Relaxed crystal structures

SnGe2O6 (C2/c), no spin, relaxed in r2SCAN:
{"group": "C2/c", "cell": {"a": 9.997, "b": 9.059, "c": 5.605, "beta": 109.52}, "sites": [["Sn", "4e", 0, 0.1014, 0.25], ["Ge", "8f", 0.1981, 0.4127, 0.2431], ["O", "8f", 0.1124, 0.0701, 0.6366], ["O", "8f", 0.1307, 0.4911, 0.4616], ["O", "8f", 0.1508, 0.2291, 0.2041]]}
